Relaxed structures from a DFT study of an O vacancy near the interface of amorphous Al2O3 on amorphous InGaZnO4

They can include metastable forms and reference structures, such as a clean host or a free molecule. Learned potentials proposed many of the starting structures, and made any amorphous part.

A reaction's end (Al52Ga20H2In20O157Zn20, charge +2), relaxed in r2SCAN:
271
Lattice="11 0 0 0 11 0 0 0 25.6374" pbc="T T T"
O 7.577 9.492 0.224
O 0.281 9.923 0.244
Ga 8.297 3.769 0.331
In 2.575 3.95 0.509
O 5.683 7.186 0.638
Zn 6.994 0.271 0.733
Zn 3.58 0.533 0.707
Ga 5.689 5.305 1.082
O 8.965 5.346 1.104
In 3.573 7.518 1.1
In 9.408 9.097 1.057
O 5.867 3.246 1.181
In 10.947 6.152 1.181
O 1.392 7.725 1.153
O 3.836 5.385 1.343
O 9.091 2.676 1.618
Zn 10.989 2.908 1.649
O 3.317 9.831 1.647
O 0.412 0.984 1.748
O 3.103 2.2 1.662
Zn 1.442 9.645 1.86
O 0.933 4.489 2.174
O 5.793 0.297 2.368
O 8.739 10.65 2.416
O 9.602 7.568 2.549
Ga 5.741 2.132 2.57
O 6.38 5.584 2.869
Zn 8.426 5.838 2.953
Ga 10.317 0.334 3.055
O 4.274 7.71 3.108
Ga 2.815 2.037 3.453
Zn 8.805 2.915 3.503
O 0.332 9.748 3.489
In 4.221 9.895 3.544
O 0.98 6.724 3.719
O 7.114 2.124 3.816
O 4.56 2.721 3.893
Zn 4.942 4.731 3.951
Ga 1.295 4.886 3.978
Ga 10.673 8.002 3.998
In 7.323 10.939 4.107
Zn 2.811 7.132 4.233
O 2.886 0.407 4.269
O 1.581 3.022 4.338
O 9.331 4.576 4.267
In 6.01 7.343 4.299
O 10.051 1.487 4.46
O 5.976 9.411 4.509
O 3.162 5.212 4.573
O 7.905 6.927 5.012
Zn 1.52 10.203 5.021
O 2.87 8.836 5.117
O 8.71 10.047 5.436
Ga 5.721 2.468 5.473
O 6.144 4.282 5.517
Zn 0.082 2.96 5.623
O 10.624 8.152 5.81
O 6.606 0.948 5.942
O 0.811 4.912 5.916
In 8.24 5.018 5.963
O 5.036 6.835 6.13
In 9.695 0.555 6.417
In 2.765 4.082 6.387
O 4.143 2.379 6.565
In 8.614 8.257 6.598
Zn 0.224 6.525 6.749
O 0.73 10.761 6.707
Zn 2.745 0.954 6.927
In 3.794 8.258 6.906
O 9.703 2.626 7.009
O 1.479 2.514 7.116
O 4.132 10.396 7.199
Zn 5.606 5.375 7.344
O 9.338 6.329 7.412
O 1.682 7.669 7.62
In 6.306 10.842 7.628
O 7.383 4.426 7.789
O 7.007 8.86 7.835
Ga 0.723 9.272 7.823
O 8.397 0.423 8.106
O 3.958 4.518 8.069
In 8.052 2.553 8.471
Ga 4.347 2.702 8.536
O 6.026 1.874 8.633
O 10.046 9.058 8.633
In 0.226 3.062 8.708
O 3.241 1.173 9.013
Zn 8.449 5.527 9.042
O 4.122 8.347 9.012
Ga 3.766 10.255 9.054
O 5.875 6.1 9.25
O 1.871 9.813 9.258
O 9.43 3.831 9.574
Zn 2.191 7.662 9.603
In 6.241 8.118 9.624
O 10.833 1.255 9.734
O 5.522 10.406 9.849
In 9.314 10.885 9.928
Zn 1.574 0.565 10.042
O 1.63 3.926 9.968
Ga 9.897 7.891 10.139
Ga 4.622 5.252 10.278
O 8.235 7.052 10.276
O 4.47 3.378 10.397
O 0.432 6.968 10.402
Zn 6.079 1.361 10.533
O 8.029 1.478 10.564
O 3.155 6.392 10.727
Ga 2.775 3.042 11.178
O 9.72 9.367 11.305
In 9.355 2.787 11.517
In 1.103 5.36 11.577
O 2.189 1.376 11.665
O 3.122 9.186 11.753
Zn 4.69 10.293 11.801
Ga 4.157 7.498 11.92
O 5.382 5.895 12.002
O 5.748 8.575 12.013
Zn 7.463 6.163 12.113
O 5.17 1.072 12.191
O 0.036 3.637 12.242
O 8.158 4.371 12.278
O 2.719 4.271 12.534
O 10.112 1.108 12.793
Ga 0.956 1.229 13.021
Ga 9.73 8.903 13.091
O 8.195 7.774 13.212
H 4.743 3.211 13.441
Zn 4.045 5.259 13.413
Ga 2.18 9.043 13.352
O 3.297 7.25 13.518
O 0.459 8.228 13.541
H 5.381 3.574 13.618
Ga 6.098 1.194 13.706
O 0.431 5.621 13.678
Ga 6.615 8.566 13.741
O 7.636 2.128 13.841
Al 7.979 3.89 13.948
O 1.532 10.724 13.911
Al 0.153 3.932 14.026
O 6.411 10.359 14.248
O 1.089 2.466 14.336
O 9.489 9.961 14.549
O 6.968 5.095 14.604
In 9.362 1.095 14.802
O 9.53 3.588 14.786
Al 0.54 6.926 14.784
O 3.078 9.175 15.085
O 5.792 7.647 15.218
O 4.158 5.68 15.36
Al 3.637 7.489 15.354
O 5.413 1.447 15.462
O 1.985 6.716 15.736
Al 1.981 10.445 15.654
Al 5.874 5.682 15.779
O 3.125 3.389 15.851
O 10.264 7.321 15.936
Al 9.854 9.112 16.049
Al 6.292 10.972 15.953
Al 1.477 2.48 16.091
O 0.704 4.228 16.077
Al 2.472 5.014 16.119
O 7.981 0.283 16.324
O 2.353 0.982 16.33
O 0.48 9.768 16.416
O 10.626 1.827 16.509
Al 4.627 2.737 16.468
O 8.249 8.455 16.545
Al 9.911 3.52 16.64
O 5.756 4.106 16.8
Al 8.875 6.781 16.93
Al 6.534 8.237 16.904
O 5.521 9.726 16.855
O 8.948 5.023 17.025
O 6.858 6.4 17.22
O 8.139 2.738 17.262
O 4.012 7.615 17.3
Al 7.34 4.239 17.554
O 2.775 10.131 17.718
Al 7.995 1.122 17.871
O 2.564 5.18 17.884
Al 4.21 9.255 17.918
O 4.343 1.915 17.978
O 1.601 2.57 18.083
Al 1.041 9.593 18.115
Al 2.686 1.027 18.189
Al 2.805 6.833 18.366
O 10.365 3.487 18.5
O 1.456 7.924 18.536
O 6.523 0.481 18.625
Al 10.953 1.767 18.66
Al 1.213 4.272 18.679
O 6.674 8.397 18.731
O 10.3 9.096 18.667
O 8.978 6.829 18.83
O 0.947 0.215 18.866
O 9.397 0.803 18.851
O 0.146 5.719 18.88
Al 7.168 6.702 19.115
Al 9.505 4.963 19.186
Al 10.83 7.432 19.244
O 7.529 4.774 19.258
Al 5.164 1.478 19.509
O 4.564 9.314 19.686
Al 9.531 10.279 19.725
Al 6.398 9.907 19.824
O 3.389 0.858 19.931
O 3.501 6.714 19.984
O 1.888 4.245 20.386
O 5.975 6.336 20.358
O 0.479 1.926 20.47
O 6.053 2.788 20.457
O 8.023 10.072 20.506
Al 0.996 0.21 20.764
Al 6.147 4.586 20.84
Al 4.875 7.731 20.8
O 5.64 0.327 20.888
O 9.722 4.806 20.929
O 2.056 9.743 20.859
O 0.085 7.463 20.988
Al 3.761 10.428 20.994
Al 2.965 5.466 21.105
O 10.459 10.405 21.156
Al 1.306 2.999 21.521
O 6.233 8.735 21.49
O 4.393 4.543 21.649
Al 6.641 1.645 21.85
Al 0.053 5.798 21.835
Al 1.66 8.183 21.803
O 3.622 8.276 22.025
O 1.823 6.297 22.168
Al 7.612 9.601 22.17
O 8.301 2.35 22.271
O 7.202 4.852 22.317
Al 8.897 4.212 22.419
O 1.04 0.477 22.571
O 2.69 2.482 22.552
O 0.375 3.985 22.627
O 3.898 10.952 22.777
Al 10.627 10.259 22.929
O 7.014 0.098 23.022
Al 4.162 3.363 22.952
O 9.079 9.081 23.029
O 5.629 2.391 23.137
O 9.785 5.952 23.108
Al 2.503 0.867 23.349
O 0.773 8.853 23.294
O 5.031 6.45 23.538
Al 6.582 5.769 23.719
Al 4.155 7.922 23.655
Al 9.28 7.467 23.801
Al 5.377 10.843 23.775
Al 8.734 1.746 23.903
O 10.024 0.553 24.215
O 9.324 3.56 24.235
O 7.578 7.173 24.209
Al 0.108 3.954 24.35
O 5.369 9.132 24.261
O 4.082 3.485 24.71
O 2.838 8.051 24.786
O 2.174 0.535 25.002
Al 5.735 2.65 25.041
Al 1.054 8.396 25.036
O 6.696 4.619 25.1
O 7.519 1.963 25.198
O 1.007 5.174 25.213
Al 6.562 8.235 25.219
O 5.22 0.821 25.258
O 10.276 7.666 25.255
O 0.618 2.596 25.351
Al 0.467 0.76 25.525

A reaction's end (Al52Ga20H2In20O157Zn20, charge +2), relaxed in r2SCAN:
271
Lattice="11 0 0 0 11 0 0 0 25.6374" pbc="T T T"
O 7.579 9.486 0.217
O 0.283 9.914 0.243
Ga 8.313 3.756 0.318
In 2.59 3.942 0.509
Zn 6.991 0.262 0.728
Zn 3.576 0.529 0.693
O 5.7 7.187 0.656
In 9.411 9.092 1.044
Ga 5.702 5.301 1.071
O 8.978 5.334 1.098
In 3.583 7.512 1.097
O 5.861 3.238 1.171
In 10.956 6.145 1.181
O 1.399 7.721 1.158
O 3.849 5.378 1.352
O 9.098 2.666 1.616
Zn 0 2.899 1.645
O 0.415 0.971 1.748
O 3.105 2.187 1.67
O 3.311 9.844 1.663
Zn 1.436 9.642 1.858
O 0.935 4.48 2.186
O 5.796 0.296 2.375
O 8.736 10.643 2.42
O 9.6 7.565 2.541
Ga 5.734 2.133 2.563
O 6.381 5.579 2.866
Zn 8.425 5.833 2.935
Ga 10.31 0.336 3.054
O 4.269 7.712 3.111
Ga 2.814 2.034 3.462
Zn 8.808 2.914 3.497
O 0.326 9.746 3.49
In 4.21 9.901 3.555
O 0.966 6.714 3.729
O 7.107 2.137 3.814
O 4.559 2.725 3.894
Zn 4.927 4.738 3.932
Ga 1.283 4.875 3.989
Ga 10.665 8 3.993
In 7.317 10.945 4.101
Zn 2.798 7.128 4.216
O 2.89 0.422 4.326
O 9.333 4.577 4.26
In 6.006 7.347 4.292
O 1.581 3.015 4.353
O 10.045 1.484 4.47
O 5.966 9.419 4.519
O 3.153 5.211 4.586
O 7.901 6.934 4.998
Zn 1.497 10.202 5.024
O 2.848 8.834 5.105
O 8.692 10.056 5.445
Ga 5.734 2.485 5.462
O 6.138 4.303 5.51
Zn 0.094 2.938 5.643
O 10.617 8.156 5.806
O 0.807 4.903 5.934
In 8.236 5.026 5.944
O 6.632 0.976 5.952
O 5.03 6.839 6.127
In 9.679 0.552 6.433
In 2.766 4.092 6.408
O 4.16 2.402 6.574
In 8.606 8.256 6.583
Zn 0.225 6.529 6.748
O 0.707 10.76 6.71
Zn 2.772 0.956 6.878
In 3.768 8.254 6.887
O 9.72 2.616 7.044
O 1.497 2.508 7.137
O 4.135 10.4 7.184
Zn 5.61 5.374 7.326
O 9.331 6.333 7.394
O 1.67 7.667 7.628
In 6.307 10.845 7.614
O 7.389 4.423 7.776
O 6.997 8.863 7.8
Ga 0.71 9.27 7.824
O 8.389 0.432 8.144
O 3.972 4.522 8.105
In 8.044 2.562 8.483
Ga 4.345 2.687 8.545
O 6.024 1.864 8.653
In 0.216 3.05 8.723
O 10.047 9.078 8.662
O 3.248 1.16 9.015
Zn 8.45 5.553 9.017
O 4.111 8.339 8.979
Ga 3.763 10.25 9.036
O 5.899 6.096 9.243
O 1.87 9.815 9.243
O 9.413 3.857 9.599
Zn 2.197 7.686 9.64
In 6.21 8.128 9.574
O 10.821 1.266 9.789
O 5.536 10.374 9.836
Zn 1.571 0.561 10.02
O 1.617 3.914 9.981
In 9.292 10.908 9.971
Ga 4.602 5.236 10.218
O 8.237 7.102 10.239
Ga 9.918 7.928 10.172
O 4.463 3.357 10.411
O 0.427 6.955 10.407
Zn 6.06 1.36 10.552
O 8.012 1.534 10.612
O 3.16 6.359 10.71
Ga 2.766 3.025 11.198
O 9.709 9.396 11.349
In 9.307 2.874 11.55
In 1.106 5.337 11.583
O 2.157 1.359 11.663
O 3.116 9.131 11.674
Zn 4.678 10.221 11.757
O 5.409 5.866 11.986
Zn 7.467 6.309 11.979
Ga 4.157 7.393 11.979
O 5.727 8.539 12.073
O 5.141 0.996 12.187
O 0.075 3.505 12.282
O 8.311 4.609 12.372
O 2.695 4.26 12.546
O 9.975 1.106 12.905
Ga 0.874 1.246 12.969
O 8.193 7.813 13.226
Ga 9.742 8.922 13.151
Ga 2.193 9.034 13.288
Zn 4.255 4.866 13.398
O 0.476 8.205 13.423
O 3.2 7.267 13.507
O 0.373 5.565 13.62
Ga 5.969 1.125 13.749
O 7.105 2.638 13.712
H 6.197 3.216 13.656
Ga 6.607 8.58 13.777
H 5.191 3.675 13.909
O 1.474 10.71 13.851
Al 8.083 4.143 14.019
Al 0.168 3.884 14.078
O 6.498 10.388 14.292
O 1.009 2.361 14.393
Al 0.58 6.914 14.654
O 9.539 9.869 14.694
O 9.506 3.523 14.833
In 9.622 0.944 14.977
O 7.474 5.518 14.958
O 3.112 9.211 15.037
O 5.751 7.631 15.212
O 4.143 5.695 15.339
Al 3.608 7.49 15.311
O 5.385 1.379 15.499
Al 1.977 10.442 15.584
O 1.951 6.724 15.706
O 10.201 7.214 15.688
O 3.106 3.391 15.84
Al 5.839 5.719 15.794
O 0.692 4.218 16.018
Al 6.339 10.965 16.03
Al 1.492 2.484 16.125
Al 2.475 5.034 16.093
Al 8.608 6.51 16.081
Al 9.874 8.945 16.211
O 8.025 0.353 16.337
O 2.337 0.963 16.317
Al 4.628 2.745 16.417
O 8.181 8.257 16.383
O 0.532 9.687 16.372
O 10.645 1.837 16.61
O 5.828 4.071 16.63
Al 9.888 3.542 16.715
O 5.545 9.684 16.857
Al 6.523 8.177 16.955
O 8.968 5.106 17.115
O 8.149 2.809 17.294
O 6.719 6.346 17.305
O 3.954 7.625 17.287
Al 7.319 4.317 17.584
O 2.793 10.151 17.739
Al 8.003 1.194 17.898
O 2.543 5.192 17.858
Al 4.207 9.247 17.905
O 4.347 1.967 17.956
O 1.617 2.575 18.084
Al 1.063 9.594 18.076
Al 2.704 1.031 18.172
Al 2.747 6.848 18.367
O 10.386 3.513 18.523
O 10.192 9.092 18.466
O 6.514 0.504 18.565
O 1.399 7.947 18.557
Al 10.962 1.781 18.683
Al 1.213 4.287 18.697
O 6.752 8.428 18.73
O 0.92 0.193 18.851
O 9.392 0.836 18.872
O 0.167 5.736 18.891
Al 9.507 5.033 19.232
Al 7.244 6.737 19.175
O 7.5 4.749 19.297
O 8.987 6.817 19.288
Al 10.736 7.425 19.259
Al 5.166 1.499 19.483
O 4.588 9.305 19.667
Al 9.529 10.266 19.665
Al 6.412 9.904 19.817
O 3.406 0.868 19.898
O 3.482 6.72 19.968
O 1.914 4.236 20.382
O 5.972 6.354 20.356
O 0.508 1.907 20.47
O 6.051 2.783 20.453
O 8.033 10.12 20.497
Al 1.01 0.184 20.744
Al 6.173 4.597 20.812
Al 4.877 7.731 20.783
O 5.645 0.329 20.852
O 2.105 9.748 20.859
O 9.796 4.708 20.954
O 0.137 7.473 20.99
Al 3.795 10.449 20.968
Al 2.981 5.467 21.102
O 10.492 10.326 21.089
Al 1.33 2.992 21.518
O 6.244 8.748 21.47
O 4.409 4.547 21.648
Al 6.643 1.641 21.839
Al 0.081 5.787 21.831
Al 1.688 8.17 21.789
O 3.64 8.239 22.027
O 1.847 6.283 22.179
Al 7.626 9.602 22.15
O 8.303 2.335 22.268
O 7.218 4.847 22.307
Al 8.905 4.192 22.411
O 2.719 2.444 22.527
O 1.031 0.453 22.552
O 0.455 3.98 22.655
O 3.915 10.937 22.761
Al 4.17 3.354 22.939
Al 10.636 10.23 22.891
O 7.012 0.089 23.009
O 9.091 9.073 23.008
O 5.638 2.383 23.135
O 9.803 5.941 23.097
Al 2.503 0.837 23.325
O 0.792 8.845 23.288
O 5.044 6.431 23.588
Al 6.601 5.757 23.712
Al 4.162 7.9 23.658
Al 9.296 7.457 23.782
Al 5.384 10.826 23.769
Al 8.742 1.729 23.894
O 10.03 0.534 24.198
O 9.342 3.545 24.225
O 7.595 7.165 24.203
O 5.374 9.118 24.259
Al 0.128 3.943 24.353
O 4.085 3.473 24.703
O 2.848 8.048 24.793
O 2.175 0.519 24.984
Al 5.74 2.638 25.031
Al 1.061 8.389 25.029
O 6.715 4.61 25.099
O 7.528 1.953 25.193
O 1.018 5.162 25.23
O 10.285 7.659 25.245
Al 6.571 8.221 25.21
O 5.225 0.807 25.254
O 0.625 2.582 25.358
Al 0.468 0.747 25.511

A reaction's end (Al52Ga20H2In20O157Zn20, charge +2), relaxed in r2SCAN:
271
Lattice="11 0 0 0 11 0 0 0 25.6374" pbc="T T T"
O 7.582 9.489 0.225
Ga 8.311 3.762 0.316
O 0.288 9.923 0.25
In 2.591 3.953 0.501
O 5.703 7.187 0.648
Zn 6.99 0.267 0.721
Zn 3.577 0.536 0.695
In 9.416 9.098 1.048
Ga 5.704 5.305 1.073
O 8.977 5.34 1.095
In 3.587 7.518 1.094
O 5.87 3.248 1.173
In 10.955 6.155 1.18
O 1.403 7.727 1.157
O 3.851 5.385 1.349
O 9.1 2.674 1.613
Zn 0 2.909 1.644
O 3.325 9.837 1.644
O 3.11 2.202 1.657
O 0.424 0.984 1.751
Zn 1.45 9.647 1.86
O 0.933 4.49 2.187
O 5.803 0.299 2.372
O 8.749 10.647 2.424
O 9.606 7.569 2.548
Ga 5.746 2.136 2.561
O 6.39 5.586 2.87
Zn 8.433 5.836 2.935
Ga 10.324 0.341 3.054
O 4.282 7.718 3.107
Ga 2.82 2.039 3.446
Zn 8.81 2.921 3.493
O 0.338 9.753 3.491
In 4.232 9.904 3.535
O 0.982 6.732 3.731
O 7.117 2.134 3.812
O 4.566 2.727 3.887
Zn 4.943 4.737 3.938
Ga 1.301 4.892 3.977
Ga 10.676 8.011 3.995
In 7.331 10.945 4.099
Zn 2.814 7.144 4.224
O 2.894 0.411 4.266
O 9.327 4.58 4.265
In 6.015 7.35 4.294
O 1.608 3.028 4.358
O 10.06 1.494 4.465
O 5.981 9.42 4.516
O 3.168 5.225 4.571
O 7.908 6.941 5.014
Zn 1.527 10.211 5.015
O 2.877 8.845 5.114
O 8.71 10.06 5.446
Ga 5.721 2.471 5.462
O 6.135 4.288 5.523
Zn 0.081 2.966 5.622
O 10.631 8.168 5.811
O 6.622 0.962 5.938
O 0.809 4.908 5.909
In 8.226 5.029 5.948
O 5.054 6.851 6.138
In 9.698 0.563 6.423
In 2.764 4.067 6.364
O 4.141 2.36 6.559
In 8.618 8.264 6.592
Zn 0.236 6.529 6.727
O 0.739 10.765 6.708
Zn 2.732 0.946 6.929
In 3.796 8.267 6.898
O 9.707 2.629 7.023
O 1.477 2.511 7.123
O 4.136 10.402 7.212
Zn 5.598 5.38 7.349
O 9.354 6.336 7.395
O 1.689 7.667 7.609
In 6.303 10.853 7.613
O 7.394 4.45 7.792
O 7.013 8.876 7.828
Ga 0.721 9.266 7.81
O 3.95 4.512 8.047
O 8.39 0.437 8.118
In 8.054 2.566 8.47
Ga 4.336 2.697 8.517
O 6.025 1.877 8.625
O 10.047 9.064 8.634
In 0.223 3.038 8.719
O 3.235 1.166 9.035
Zn 8.517 5.532 9.015
O 4.115 8.354 9.01
Ga 3.765 10.257 9.068
O 5.83 6.119 9.264
O 1.867 9.792 9.258
O 9.435 3.827 9.603
Zn 2.194 7.653 9.589
In 6.222 8.13 9.592
O 10.831 1.234 9.735
O 5.529 10.408 9.863
In 9.298 10.891 9.934
O 1.637 3.888 9.975
Zn 1.558 0.527 10.052
H 6.733 3.984 10.123
Ga 9.916 7.906 10.14
Ga 4.607 5.243 10.307
O 8.246 7.056 10.257
O 4.441 3.366 10.373
O 0.43 6.94 10.364
Zn 6.076 1.379 10.522
O 8.031 1.486 10.603
O 3.156 6.399 10.748
H 6.991 3.988 10.825
Ga 2.786 2.976 11.174
O 9.714 9.376 11.313
In 1.133 5.325 11.531
In 9.3 2.825 11.577
O 2.148 1.338 11.681
O 3.181 9.224 11.75
Zn 4.765 10.313 11.822
Ga 4.175 7.51 11.936
O 5.389 5.875 12.044
Zn 7.491 6.278 12.031
O 5.777 8.567 12.036
O 5.205 1.119 12.207
O 0.005 3.639 12.253
O 8.149 4.493 12.409
O 2.751 4.209 12.513
O 10.055 1.136 12.868
Ga 0.918 1.238 13.046
Ga 9.758 8.937 13.111
O 8.208 7.803 13.23
Ga 2.212 9.112 13.323
Zn 3.975 5.256 13.41
O 0.516 8.248 13.415
O 3.293 7.252 13.514
O 0.591 5.602 13.613
Ga 6.112 1.259 13.734
Ga 6.627 8.595 13.775
O 1.502 10.737 13.936
O 7.587 2.291 13.966
Al 0.191 3.955 14.035
Al 8.035 4.025 14.072
O 6.436 10.399 14.248
O 1.099 2.483 14.339
Al 0.647 6.953 14.646
O 9.506 9.935 14.608
O 9.581 3.723 14.839
In 9.357 1.069 14.879
O 7.44 5.476 14.959
O 3.109 9.201 15.051
O 5.757 7.65 15.219
O 4.183 5.671 15.325
Al 3.656 7.51 15.348
O 5.373 1.433 15.461
O 10.2 7.218 15.59
O 2.001 6.736 15.721
Al 1.982 10.424 15.679
O 3.123 3.406 15.847
Al 5.861 5.737 15.838
Al 8.63 6.485 16.029
Al 6.27 10.972 15.97
Al 1.47 2.495 16.099
O 0.723 4.25 16.084
Al 2.456 5.027 16.132
Al 9.852 8.968 16.068
O 2.323 0.985 16.329
O 7.958 0.285 16.352
O 8.203 8.242 16.352
O 0.492 9.649 16.387
O 10.609 1.861 16.498
Al 4.619 2.743 16.45
O 5.828 4.073 16.644
Al 9.919 3.573 16.694
O 5.527 9.7 16.859
Al 6.552 8.212 16.965
O 8.958 5.12 17.121
O 8.149 2.785 17.25
O 6.707 6.378 17.325
O 3.97 7.62 17.296
Al 7.336 4.289 17.588
O 2.753 10.124 17.68
Al 7.985 1.171 17.883
O 2.566 5.194 17.888
Al 4.19 9.254 17.908
O 4.331 1.953 17.973
O 1.589 2.577 18.082
Al 1.006 9.572 18.106
Al 2.671 1.034 18.18
Al 2.759 6.852 18.387
O 10.364 3.509 18.516
O 6.507 0.515 18.612
O 1.406 7.934 18.574
O 10.219 9.089 18.587
Al 10.948 1.787 18.692
Al 1.205 4.292 18.694
O 6.786 8.462 18.733
O 0.926 0.203 18.846
O 9.39 0.829 18.849
O 0.158 5.734 18.895
Al 9.501 5.029 19.247
Al 7.247 6.751 19.168
O 7.5 4.73 19.296
O 8.983 6.807 19.319
Al 10.73 7.423 19.293
Al 5.15 1.489 19.505
O 4.583 9.305 19.661
Al 9.517 10.285 19.701
Al 6.411 9.925 19.826
O 3.386 0.843 19.901
O 3.492 6.726 19.986
O 5.979 6.357 20.346
O 1.91 4.243 20.384
O 0.502 1.915 20.473
O 6.04 2.779 20.463
O 8.021 10.163 20.528
Al 1.01 0.193 20.752
Al 6.176 4.597 20.805
Al 4.885 7.731 20.791
O 5.619 0.324 20.881
O 2.084 9.742 20.858
O 9.803 4.697 20.967
O 0.137 7.459 21.02
Al 3.783 10.426 20.988
Al 2.983 5.468 21.108
O 10.481 10.365 21.119
Al 1.333 2.996 21.52
O 6.25 8.749 21.47
O 4.415 4.55 21.645
Al 6.639 1.639 21.845
Al 1.683 8.172 21.8
Al 0.091 5.776 21.852
O 3.648 8.279 22.023
O 1.864 6.29 22.195
Al 7.622 9.608 22.167
O 8.298 2.336 22.27
O 7.216 4.852 22.304
Al 8.896 4.19 22.415
O 2.727 2.451 22.523
O 1.038 0.469 22.559
O 0.476 3.99 22.665
O 3.905 10.938 22.778
Al 4.176 3.36 22.937
Al 10.638 10.245 22.907
O 7.012 0.095 23.025
O 9.092 9.079 23.017
O 5.639 2.386 23.14
O 9.807 5.936 23.112
Al 2.506 0.853 23.335
O 0.793 8.858 23.296
O 5.046 6.448 23.561
Al 6.599 5.765 23.706
Al 4.165 7.917 23.655
Al 9.299 7.46 23.784
Al 5.38 10.836 23.776
Al 8.738 1.73 23.896
O 10.031 0.541 24.208
O 9.342 3.546 24.222
O 7.596 7.17 24.201
O 5.379 9.127 24.264
Al 0.124 3.954 24.356
O 4.088 3.485 24.699
O 2.851 8.052 24.789
O 2.175 0.533 24.991
Al 5.741 2.649 25.032
Al 1.065 8.398 25.034
O 6.712 4.615 25.092
O 7.528 1.96 25.197
O 1.017 5.172 25.232
O 10.287 7.667 25.249
Al 6.576 8.226 25.212
O 5.225 0.818 25.26
O 0.624 2.593 25.36
Al 0.47 0.757 25.518
